Relaxed structures from a DFT study of SiCl3I adsorbed on Si-terminated TiSi(210) (axes b < c < a)

They can include metastable forms and reference structures, such as a clean host or a free molecule. Learned potentials proposed many of the starting structures, and made any amorphous part.

A slab (Cl3ISi33Ti32), relaxed in rev-vdW-DF2 with the first 36 atoms held:
69
Lattice="10.9641 0 0 -4.5495 8.8918 0 0 0 27.5" pbc="T T F"
Si -0.157 1.901 6
Si 4.657 3.206 6
Si -2.432 6.347 6
Si 2.382 7.652 6
Ti 2.087 3.151 6.142
Ti 6.984 4.295 6.142
Ti -0.188 7.597 6.142
Ti 4.709 8.741 6.142
Ti 1.447 0.019 6.636
Ti 6.344 1.162 6.636
Ti -0.828 4.465 6.636
Ti 4.069 5.608 6.636
Si 3.774 1.107 6.778
Si 8.588 2.413 6.778
Si 1.499 5.553 6.778
Si 6.313 6.859 6.778
Si 8.401 0.67 8.426
Si 2.251 1.975 8.426
Si 6.126 5.116 8.426
Si -0.024 6.421 8.426
Ti -0.319 1.92 8.568
Ti 4.578 3.064 8.568
Ti -2.594 6.366 8.568
Ti 2.303 7.51 8.568
Ti 7.73 3.234 9.062
Ti 1.663 4.377 9.062
Ti 5.455 7.68 9.062
Ti -0.612 8.823 9.062
Si 6.182 1.181 9.204
Si -0.907 4.322 9.204
Si 3.907 5.627 9.204
Si -3.182 8.768 9.204
Si -0.155 0.744 10.852
Si 3.72 3.885 10.852
Si -2.43 5.19 10.852
Si 1.445 8.331 10.852
Ti 8.229 0.696 11.037
Ti 2.174 1.821 11.044
Ti 5.955 5.143 11.036
Ti -0.101 6.266 11.031
Ti 5.316 1.998 11.508
Ti -0.746 3.146 11.506
Ti 3.043 6.446 11.502
Ti -3.023 7.585 11.509
Si 7.618 3.137 11.625
Si 1.518 4.35 11.648
Si 5.345 7.583 11.625
Si -0.753 8.787 11.628
Ti -2.492 5.069 13.349
Ti -0.204 0.616 13.353
Ti 3.595 3.903 13.351
Ti 1.319 8.357 13.359
Si 1.312 2.712 13.518
Si 6.178 3.916 13.526
Si -0.962 7.157 13.504
Si 3.909 8.36 13.523
Ti 2.939 0.817 13.771
Ti 7.855 1.895 13.765
Ti 5.6 6.349 13.765
Ti 0.675 5.263 13.858
Si 5.231 1.837 14.182
Si -0.948 3.142 14.16
Si 2.987 6.27 14.158
Si -3.199 7.618 14.19
I 0.175 5.107 16.701
Cl 1.512 8.566 17.128
Cl 3.585 6.08 17.952
Si 1.639 6.707 17.976
Cl 0.979 6.786 19.912

A slab (Cl3ISi33Ti32), relaxed in rev-vdW-DF2 with the first 36 atoms held:
69
Lattice="10.9641 0 0 -4.5495 8.8918 0 0 0 27.5" pbc="T T F"
Si -0.157 1.901 6
Si 4.657 3.206 6
Si -2.432 6.347 6
Si 2.382 7.652 6
Ti 2.087 3.151 6.142
Ti 6.984 4.295 6.142
Ti -0.188 7.597 6.142
Ti 4.709 8.741 6.142
Ti 1.447 0.019 6.636
Ti 6.344 1.162 6.636
Ti -0.828 4.465 6.636
Ti 4.069 5.608 6.636
Si 3.774 1.107 6.778
Si 8.588 2.413 6.778
Si 1.499 5.553 6.778
Si 6.313 6.859 6.778
Si 8.401 0.67 8.426
Si 2.251 1.975 8.426
Si 6.126 5.116 8.426
Si -0.024 6.421 8.426
Ti -0.319 1.92 8.568
Ti 4.578 3.064 8.568
Ti -2.594 6.366 8.568
Ti 2.303 7.51 8.568
Ti 7.73 3.234 9.062
Ti 1.663 4.377 9.062
Ti 5.455 7.68 9.062
Ti -0.612 8.823 9.062
Si 6.182 1.181 9.204
Si -0.907 4.322 9.204
Si 3.907 5.627 9.204
Si -3.182 8.768 9.204
Si -0.155 0.744 10.852
Si 3.72 3.885 10.852
Si -2.43 5.19 10.852
Si 1.445 8.331 10.852
Ti 8.23 0.697 11.043
Ti 2.174 1.821 11.038
Ti 5.954 5.144 11.03
Ti -0.102 6.266 11.038
Ti 5.316 2.001 11.511
Ti -0.751 3.14 11.507
Ti 3.049 6.444 11.508
Ti -3.023 7.586 11.5
Si 7.618 3.141 11.629
Si 1.519 4.343 11.624
Si 5.348 7.579 11.649
Si -0.755 8.79 11.623
Ti 3.583 3.912 13.35
Ti -0.217 0.638 13.35
Ti -2.486 5.078 13.358
Ti 1.312 8.373 13.353
Si 1.307 2.723 13.527
Si 6.172 3.926 13.502
Si -0.964 7.174 13.524
Si 3.898 8.371 13.517
Ti 2.943 0.83 13.766
Ti 7.863 1.907 13.772
Ti 0.652 5.265 13.765
Ti 5.596 6.361 13.857
Si 5.237 1.847 14.191
Si -0.935 3.175 14.182
Si 2.925 6.29 14.162
Si -3.202 7.652 14.153
I 5.186 6.071 16.705
Cl -2.181 5.173 17.137
Cl -3.01 8.317 17.909
Si 7.341 6.366 17.967
Cl 7.031 5.816 19.915

A slab (Cl3ISi33Ti32), relaxed in rev-vdW-DF2 with the first 36 atoms held:
69
Lattice="10.9641 0 0 -4.5495 8.8918 0 0 0 27.5" pbc="T T F"
Si -0.157 1.901 6
Si 4.657 3.206 6
Si -2.432 6.347 6
Si 2.382 7.652 6
Ti 2.087 3.151 6.142
Ti 6.984 4.295 6.142
Ti -0.188 7.597 6.142
Ti 4.709 8.741 6.142
Ti 1.447 0.019 6.636
Ti 6.344 1.162 6.636
Ti -0.828 4.465 6.636
Ti 4.069 5.608 6.636
Si 3.774 1.107 6.778
Si 8.588 2.413 6.778
Si 1.499 5.553 6.778
Si 6.313 6.859 6.778
Si 8.401 0.67 8.426
Si 2.251 1.975 8.426
Si 6.126 5.116 8.426
Si -0.024 6.421 8.426
Ti -0.319 1.92 8.568
Ti 4.578 3.064 8.568
Ti -2.594 6.366 8.568
Ti 2.303 7.51 8.568
Ti 7.73 3.234 9.062
Ti 1.663 4.377 9.062
Ti 5.455 7.68 9.062
Ti -0.612 8.823 9.062
Si 6.182 1.181 9.204
Si -0.907 4.322 9.204
Si 3.907 5.627 9.204
Si -3.182 8.768 9.204
Si -0.155 0.744 10.852
Si 3.72 3.885 10.852
Si -2.43 5.19 10.852
Si 1.445 8.331 10.852
Ti 8.23 0.699 11.031
Ti 2.173 1.822 11.037
Ti 5.956 5.14 11.044
Ti -0.102 6.269 11.037
Ti 5.324 2.002 11.512
Ti -0.748 3.141 11.504
Ti 3.042 6.445 11.502
Ti -3.024 7.586 11.507
Si 1.519 4.346 11.623
Si 5.348 7.582 11.63
Si -0.756 8.791 11.623
Si 7.624 3.133 11.658
Ti -0.211 0.634 13.349
Ti 1.305 8.359 13.346
Ti 3.588 3.931 13.352
Ti -2.49 5.086 13.355
Si 1.308 2.73 13.52
Si 6.176 3.933 13.533
Si -0.969 7.172 13.526
Si 3.895 8.367 13.475
Ti 2.93 0.824 13.764
Ti 0.662 5.276 13.764
Ti 5.588 6.367 13.795
Ti 7.87 1.896 13.866
Si 5.203 1.854 14.173
Si -0.93 3.204 14.168
Si 2.952 6.294 14.173
Si -3.206 7.634 14.18
I 7.505 1.245 16.69
Cl 0.281 1.299 17.217
Cl 5.202 7.205 17.253
Si 9.561 0.293 17.781
Cl 9.334 0.389 19.813

A slab (Cl3ISi33Ti32), relaxed in rev-vdW-DF2 with the first 36 atoms held:
69
Lattice="10.9641 0 0 -4.5495 8.8918 0 0 0 27.5" pbc="T T F"
Si -0.157 1.901 6
Si 4.657 3.206 6
Si -2.432 6.347 6
Si 2.382 7.652 6
Ti 2.087 3.151 6.142
Ti 6.984 4.295 6.142
Ti -0.188 7.597 6.142
Ti 4.709 8.741 6.142
Ti 1.447 0.019 6.636
Ti 6.344 1.162 6.636
Ti -0.828 4.465 6.636
Ti 4.069 5.608 6.636
Si 3.774 1.107 6.778
Si 8.588 2.413 6.778
Si 1.499 5.553 6.778
Si 6.313 6.859 6.778
Si 8.401 0.67 8.426
Si 2.251 1.975 8.426
Si 6.126 5.116 8.426
Si -0.024 6.421 8.426
Ti -0.319 1.92 8.568
Ti 4.578 3.064 8.568
Ti -2.594 6.366 8.568
Ti 2.303 7.51 8.568
Ti 7.73 3.234 9.062
Ti 1.663 4.377 9.062
Ti 5.455 7.68 9.062
Ti -0.612 8.823 9.062
Si 6.182 1.181 9.204
Si -0.907 4.322 9.204
Si 3.907 5.627 9.204
Si -3.182 8.768 9.204
Si -0.155 0.744 10.852
Si 3.72 3.885 10.852
Si -2.43 5.19 10.852
Si 1.445 8.331 10.852
Ti 8.23 0.698 11.043
Ti 2.173 1.822 11.039
Ti 5.953 5.146 11.032
Ti -0.102 6.267 11.037
Ti 5.317 2 11.507
Ti -0.751 3.142 11.512
Ti 3.049 6.447 11.501
Ti -3.025 7.584 11.508
Si 7.617 3.142 11.627
Si 1.52 4.345 11.624
Si -0.756 8.79 11.623
Si 5.347 7.581 11.652
Ti -2.486 5.078 13.35
Ti 1.315 8.368 13.35
Ti -0.22 0.646 13.353
Ti 3.582 3.916 13.36
Si 1.305 2.727 13.529
Si 6.171 3.925 13.503
Si -0.963 7.175 13.526
Si 3.9 8.373 13.526
Ti 2.944 0.833 13.762
Ti 7.866 1.912 13.77
Ti 0.657 5.273 13.762
Ti 5.591 6.358 13.862
Si 2.936 6.294 14.148
Si 5.242 1.84 14.181
Si -0.937 3.188 14.194
Si -3.199 7.663 14.167
I 5.945 6.215 16.747
Cl 3.226 3.671 17.086
Si 3.891 5.409 17.936
Cl 2.416 6.821 17.853
Cl 4.386 5.061 19.891

A slab (Cl3ISi33Ti32), relaxed in rev-vdW-DF2 with the first 36 atoms held:
69
Lattice="10.9641 0 0 -4.5495 8.8918 0 0 0 27.5" pbc="T T F"
Si -0.157 1.901 6
Si 4.657 3.206 6
Si -2.432 6.347 6
Si 2.382 7.652 6
Ti 2.087 3.151 6.142
Ti 6.984 4.295 6.142
Ti -0.188 7.597 6.142
Ti 4.709 8.741 6.142
Ti 1.447 0.019 6.636
Ti 6.344 1.162 6.636
Ti -0.828 4.465 6.636
Ti 4.069 5.608 6.636
Si 3.774 1.107 6.778
Si 8.588 2.413 6.778
Si 1.499 5.553 6.778
Si 6.313 6.859 6.778
Si 8.401 0.67 8.426
Si 2.251 1.975 8.426
Si 6.126 5.116 8.426
Si -0.024 6.421 8.426
Ti -0.319 1.92 8.568
Ti 4.578 3.064 8.568
Ti -2.594 6.366 8.568
Ti 2.303 7.51 8.568
Ti 7.73 3.234 9.062
Ti 1.663 4.377 9.062
Ti 5.455 7.68 9.062
Ti -0.612 8.823 9.062
Si 6.182 1.181 9.204
Si -0.907 4.322 9.204
Si 3.907 5.627 9.204
Si -3.182 8.768 9.204
Si -0.155 0.744 10.852
Si 3.72 3.885 10.852
Si -2.43 5.19 10.852
Si 1.445 8.331 10.852
Ti 8.23 0.693 11.036
Ti 2.172 1.828 11.032
Ti 5.959 5.149 11.026
Ti -0.105 6.27 11.04
Ti 5.327 1.997 11.493
Ti -0.739 3.14 11.496
Ti 3.045 6.45 11.512
Ti -3.025 7.583 11.505
Si 7.636 3.128 11.645
Si 1.519 4.356 11.62
Si -0.759 8.791 11.623
Si 5.347 7.581 11.651
Ti -0.254 0.691 13.341
Ti 3.579 3.932 13.349
Ti 1.31 8.371 13.35
Si 6.139 3.897 13.408
Ti -2.523 5.083 13.404
Si 1.309 2.745 13.511
Si -0.963 7.186 13.532
Si 3.892 8.374 13.516
Ti 2.957 0.867 13.753
Ti 0.671 5.29 13.765
Ti 5.618 6.358 13.848
Ti 7.865 1.918 13.88
Si -0.915 3.222 14.148
Si -3.207 7.794 14.133
Si 5.22 1.853 14.153
Si 2.967 6.295 14.2
I 7.377 5.664 16.107
Cl 7.976 1.711 16.504
Si 6.955 3.311 17.561
Cl 4.978 2.712 17.768
Cl 7.836 3.251 19.438
